Relaxed structures: CuGa2 with Zn on 1 of 7 Cu sites and Sb on 3 of 14 Ga sites

The cell and atoms relaxed within their starting symmetry. The learned potential PET-MAD chose the sites of any additives.

The crystal (Cu6Ga11Sb3Zn), relaxed in r2SCAN:
21
Lattice="6.3955 -0.031 -0.4943 1.2482 6.8642 -0.3143 1.9694 1.8883 8.2603" pbc="T T T"
Sb 4.664 1.569 0.214
Sb 1.201 4.596 0.173
Zn 5.235 5.87 0.622
Ga 3.857 3.933 1.538
Sb 1.267 0.801 1.905
Ga 6.523 7.128 2.589
Cu 1.815 5.32 2.659
Cu 5.805 4.778 3.061
Ga 1.278 3.056 3.428
Ga 4.013 6.464 3.686
Ga 5.329 2.462 4.055
Cu 3.49 4.088 4.118
Ga 7.863 5.459 4.635
Ga 2.837 1.813 5.221
Cu 7.216 3.234 5.745
Ga 5.391 4.941 5.698
Ga 7.977 7.722 5.718
Cu 4.859 2.561 6.63
Ga 3.048 4.271 6.871
Ga 5.541 7.065 7.014
Cu 2.495 2.002 7.692
